Relaxed crystal structures

Ir3O5 (Pmmm), relaxed in r2SCAN:
{"group": "Pmmm", "cell": {"a": 3.062, "b": 5.528, "c": 6.458}, "sites": [["Ir", "1a", 0, 0, 0], ["Ir", "2t", 0.5, 0.5, 0.2044], ["O", "1h", 0.5, 0.5, 0.5], ["O", "4u", 0, 0.2676, 0.1945]]}

Ir3O5 (C2/c), relaxed in r2SCAN:
{"group": "C2/c", "cell": {"a": 9.646, "b": 5.322, "c": 7.302, "beta": 109.13}, "sites": [["Ir", "8f", 0.1244, -0.0037, 0.7147], ["Ir", "4b", 0, 0.5, 0], ["O", "8f", 0.0877, 0.8394, 0.9539], ["O", "8f", 0.1904, 0.3357, 0.1467], ["O", "4e", 0, 0.688, 0.25]]}

Ir3O5 (Pmn21), relaxed in r2SCAN:
{"group": "Pmn2_1", "cell": {"a": 3.104, "b": 12.874, "c": 4.536}, "sites": [["Ir", "2a", 0, 0.9966, 0.72], ["Ir", "2a", 0, 0.238, 0.0393], ["Ir", "2a", 0, 0.5874, 0.0499], ["O", "2a", 0, 0.1408, 0.7285], ["O", "2a", 0, 0.8424, 0.7036], ["O", "2a", 0, 0.6867, 0.3711], ["O", "2a", 0, 0.3413, 0.3666], ["O", "2a", 0, 0.4839, 0.7325]]}

Ir3O5 (Pmn21), relaxed in r2SCAN:
{"group": "Pmn2_1", "cell": {"a": 3.151, "b": 61.646, "c": 4.506}, "sites": [["Ir", "2a", 0, -0.0002, 0.285], ["Ir", "2a", 0, 0.0325, 0.647], ["Ir", "2a", 0, 0.9666, 0.6399], ["Ir", "2a", 0, 0.0821, -0.0135], ["Ir", "2a", 0, 0.8815, -0.0015], ["Ir", "2a", 0, 0.1547, -0.0032], ["Ir", "2a", 0, 0.8089, -0.0023], ["Ir", "2a", 0, 0.2274, -0.0025], ["Ir", "2a", 0, 0.7362, -0.0026], ["Ir", "2a", 0, 0.3001, -0.0027], ["Ir", "2a", 0, 0.6635, -0.0028], ["Ir", "2a", 0, 0.3728, -0.0028], ["Ir", "2a", 0, 0.5909, -0.0028], ["Ir", "2a", 0, 0.4455, -0.0028], ["Ir", "2a", 0, 0.5182, -0.0028], ["O", "2a", 0, 0.0626, 0.659], ["O", "2a", 0, 0.9344, 0.6507], ["O", "2a", 0, 0.9024, 0.3201], ["O", "2a", 0, 0.1038, 0.3158], ["O", "2a", 0, 0.1329, 0.6825], ["O", "2a", 0, 0.8595, 0.685], ["O", "2a", 0, 0.8311, 0.308], ["O", "2a", 0, 0.177, 0.3078], ["O", "2a", 0, 0.2051, 0.6881], ["O", "2a", 0, 0.7866, 0.6883], ["O", "2a", 0, 0.7586, 0.3065], ["O", "2a", 0, 0.2498, 0.3064], ["O", "2a", 0, 0.2778, 0.6884], ["O", "2a", 0, 0.7139, 0.6883], ["O", "2a", 0, 0.6859, 0.3062], ["O", "2a", 0, 0.3225, 0.3061], ["O", "2a", 0, 0.3504, 0.6884], ["O", "2a", 0, 0.6412, 0.6884], ["O", "2a", 0, 0.6132, 0.3061], ["O", "2a", 0, 0.3952, 0.306], ["O", "2a", 0, 0.4231, 0.6884], ["O", "2a", 0, 0.5685, 0.6884], ["O", "2a", 0, 0.5405, 0.3061], ["O", "2a", 0, 0.4678, 0.3061], ["O", "2a", 0, 0.4958, 0.6883]]}

Ir3O5 (P21/c), relaxed in r2SCAN:
{"group": "P2_1/c", "cell": {"a": 28.995, "b": 4.444, "c": 5.477, "beta": 97.35}, "sites": [["Ir", "4e", 0.0103, 0.2426, 0.1292], ["Ir", "4e", 0.0904, 0.0053, 0.1983], ["Ir", "4e", 0.1836, -0.0009, 0.9375], ["Ir", "4e", 0.2739, 0.0004, 0.6704], ["Ir", "4e", 0.3644, 0, 0.4022], ["Ir", "4e", 0.4548, 0, 0.134], ["O", "4e", 0.0642, 0.7039, 0.964], ["O", "4e", 0.1205, 0.3041, 0.4322], ["O", "4e", 0.1572, 0.6965, 0.7095], ["O", "4e", 0.2117, 0.306, 0.1657], ["O", "4e", 0.2459, 0.6909, 0.4447], ["O", "4e", 0.3021, 0.308, 0.8967], ["O", "4e", 0.3362, 0.6922, 0.1758], ["O", "4e", 0.3926, 0.3076, 0.6287], ["O", "4e", 0.4266, 0.6924, 0.9075], ["O", "4e", 0.483, 0.3076, 0.3606]]}

Ir3O5 (Pm), relaxed in r2SCAN:
{"group": "Pm", "cell": {"a": 4.501, "b": 3.142, "c": 61.936, "beta": 91.11}, "sites": [["Ir", "1a", 0.285, 0, 0], ["Ir", "1b", 0.7615, 0.5, 0.0003], ["Ir", "1a", 0.6406, 0, 0.0334], ["Ir", "1b", 0.1325, 0.5, 0.034], ["Ir", "1b", 0.3981, 0.5, 0.967], ["Ir", "1a", 0.9077, 0, 0.9661], ["Ir", "1a", -0.0129, 0, 0.0829], ["Ir", "1b", 0.5096, 0.5, 0.1192], ["Ir", "1a", 0.0169, 0, 0.1555], ["Ir", "1b", 0.5278, 0.5, 0.1918], ["Ir", "1a", 0.0374, 0, 0.228], ["Ir", "1b", 0.5471, 0.5, 0.2643], ["Ir", "1a", 0.0569, 0, 0.3006], ["Ir", "1b", 0.5667, 0.5, 0.3369], ["Ir", "1a", 0.0763, 0, 0.3732], ["Ir", "1b", 0.5861, 0.5, 0.4094], ["Ir", "1a", 0.0959, 0, 0.4457], ["Ir", "1b", 0.6056, 0.5, 0.482], ["Ir", "1a", 0.1153, 0, 0.5183], ["Ir", "1b", 0.6252, 0.5, 0.5546], ["Ir", "1a", 0.1349, 0, 0.5908], ["Ir", "1b", 0.6446, 0.5, 0.6271], ["Ir", "1a", 0.1544, 0, 0.6634], ["Ir", "1b", 0.6642, 0.5, 0.6997], ["Ir", "1a", 0.174, 0, 0.7359], ["Ir", "1b", 0.6838, 0.5, 0.7722], ["Ir", "1a", 0.1937, 0, 0.8085], ["Ir", "1b", 0.7024, 0.5, 0.8448], ["Ir", "1a", 0.2144, 0, 0.881], ["Ir", "1b", 0.712, 0.5, 0.9174], ["O", "1a", 0.659, 0, 0.0636], ["O", "1b", 0.15, 0.5, 0.0667], ["O", "1b", 0.8257, 0.5, 0.0984], ["O", "1a", 0.3218, 0, 0.1047], ["O", "1a", 0.698, 0, 0.1336], ["O", "1b", 0.2022, 0.5, 0.1413], ["O", "1b", 0.8312, 0.5, 0.1696], ["O", "1a", 0.3332, 0, 0.1777], ["O", "1a", 0.7227, 0, 0.2058], ["O", "1b", 0.2252, 0.5, 0.2141], ["O", "1b", 0.8494, 0.5, 0.242], ["O", "1a", 0.3517, 0, 0.2504], ["O", "1a", 0.7425, 0, 0.2783], ["O", "1b", 0.2448, 0.5, 0.2866], ["O", "1b", 0.8689, 0.5, 0.3146], ["O", "1a", 0.3711, 0, 0.3229], ["O", "1a", 0.7623, 0, 0.3508], ["O", "1b", 0.2645, 0.5, 0.3592], ["O", "1b", 0.8883, 0.5, 0.3871], ["O", "1a", 0.3905, 0, 0.3955], ["O", "1a", 0.7818, 0, 0.4234], ["O", "1b", 0.284, 0.5, 0.4318], ["O", "1b", 0.9078, 0.5, 0.4597], ["O", "1a", 0.41, 0, 0.468], ["O", "1a", 0.8011, 0, 0.4959], ["O", "1b", 0.3034, 0.5, 0.5043], ["O", "1b", 0.9272, 0.5, 0.5322], ["O", "1a", 0.4295, 0, 0.5406], ["O", "1a", 0.8208, 0, 0.5685], ["O", "1b", 0.3231, 0.5, 0.5769], ["O", "1b", 0.9467, 0.5, 0.6048], ["O", "1a", 0.4491, 0, 0.6132], ["O", "1a", 0.8402, 0, 0.6411], ["O", "1b", 0.3425, 0.5, 0.6494], ["O", "1b", 0.9664, 0.5, 0.6773], ["O", "1a", 0.4687, 0, 0.6857], ["O", "1a", 0.8597, 0, 0.7136], ["O", "1b", 0.362, 0.5, 0.722], ["O", "1b", -0.014, 0.5, 0.7499], ["O", "1a", 0.4884, 0, 0.7583], ["O", "1a", 0.8791, 0, 0.7862], ["O", "1b", 0.3811, 0.5, 0.7945], ["O", "1b", 0.0066, 0.5, 0.8225], ["O", "1a", 0.5091, 0, 0.8307], ["O", "1a", 0.8951, 0, 0.859], ["O", "1b", 0.3949, 0.5, 0.8666], ["O", "1b", 0.0343, 0.5, 0.8956], ["O", "1a", 0.5419, 0, 0.9019], ["O", "1a", 0.8835, 0, 0.9335], ["O", "1b", 0.3977, 0.5, 0.9368]]}

Ir3O5 (Pmn21), relaxed in r2SCAN:
{"group": "Pmn2_1", "cell": {"a": 3.158, "b": 62.503, "c": 4.406}, "sites": [["Ir", "2a", 0, 0.0057, 0.5623], ["Ir", "2a", 0, 0.0286, 0.08], ["Ir", "2a", 0, 0.9594, 0.0239], ["Ir", "2a", 0, 0.0808, 0.0762], ["Ir", "2a", 0, 0.8828, 0.075], ["Ir", "2a", 0, 0.1537, 0.0766], ["Ir", "2a", 0, 0.8099, 0.0762], ["Ir", "2a", 0, 0.2266, 0.0766], ["Ir", "2a", 0, 0.7369, 0.0765], ["Ir", "2a", 0, 0.2995, 0.0765], ["Ir", "2a", 0, 0.664, 0.0765], ["Ir", "2a", 0, 0.3724, 0.0765], ["Ir", "2a", 0, 0.5911, 0.0765], ["Ir", "2a", 0, 0.4453, 0.0765], ["Ir", "2a", 0, 0.5182, 0.0765], ["O", "2a", 0, 0.0549, 0.8026], ["O", "2a", 0, 0.9314, 0.7971], ["O", "2a", 0, 0.9061, 0.3706], ["O", "2a", 0, 0.1043, 0.3714], ["O", "2a", 0, 0.1307, 0.7736], ["O", "2a", 0, 0.8598, 0.774], ["O", "2a", 0, 0.8327, 0.3805], ["O", "2a", 0, 0.1765, 0.3807], ["O", "2a", 0, 0.2038, 0.7717], ["O", "2a", 0, 0.7871, 0.7716], ["O", "2a", 0, 0.7597, 0.3817], ["O", "2a", 0, 0.2493, 0.3817], ["O", "2a", 0, 0.2768, 0.7712], ["O", "2a", 0, 0.7142, 0.7712], ["O", "2a", 0, 0.6868, 0.3817], ["O", "2a", 0, 0.3222, 0.3817], ["O", "2a", 0, 0.3497, 0.7713], ["O", "2a", 0, 0.6413, 0.7713], ["O", "2a", 0, 0.6139, 0.3817], ["O", "2a", 0, 0.3951, 0.3817], ["O", "2a", 0, 0.4226, 0.7713], ["O", "2a", 0, 0.5684, 0.7713], ["O", "2a", 0, 0.541, 0.3818], ["O", "2a", 0, 0.4681, 0.3818], ["O", "2a", 0, 0.4955, 0.7712]]}

Ir3O5 (Pmma), relaxed in r2SCAN:
{"group": "Pmma", "cell": {"a": 6.348, "b": 3.154, "c": 44.625}, "sites": [["Ir", "2b", 0, 0.5, 0], ["Ir", "2e", 0.25, 0, 0.0323], ["Ir", "2e", 0.25, 0, 0.972], ["Ir", "2f", 0.25, 0.5, 0.1072], ["Ir", "2f", 0.25, 0.5, 0.8196], ["Ir", "2f", 0.25, 0.5, 0.2506], ["Ir", "2f", 0.25, 0.5, 0.6778], ["Ir", "2f", 0.25, 0.5, 0.3932], ["Ir", "2f", 0.25, 0.5, 0.5356], ["Ir", "2e", 0.25, 0, 0.8903], ["Ir", "2e", 0.25, 0, 0.1792], ["Ir", "2e", 0.25, 0, 0.7488], ["Ir", "2e", 0.25, 0, 0.322], ["Ir", "2e", 0.25, 0, 0.6067], ["Ir", "2e", 0.25, 0, 0.4644], ["O", "2e", 0.25, 0, 0.9316], ["O", "2e", 0.25, 0, 0.0782], ["O", "2e", 0.25, 0, 0.135], ["O", "2e", 0.25, 0, 0.8466], ["O", "2e", 0.25, 0, 0.7925], ["O", "2e", 0.25, 0, 0.2232], ["O", "2e", 0.25, 0, 0.278], ["O", "2e", 0.25, 0, 0.705], ["O", "2e", 0.25, 0, 0.6505], ["O", "2e", 0.25, 0, 0.3659], ["O", "2e", 0.25, 0, 0.4205], ["O", "2e", 0.25, 0, 0.5628], ["O", "2e", 0.25, 0, 0.5083], ["O", "4j", 0.5581, 0.5, 0.1099], ["O", "4j", 0.5584, 0.5, 0.8204], ["O", "4j", 0.5584, 0.5, 0.251], ["O", "4j", 0.5584, 0.5, 0.678], ["O", "4j", 0.5584, 0.5, 0.3933], ["O", "4j", 0.5584, 0.5, 0.5356]]}
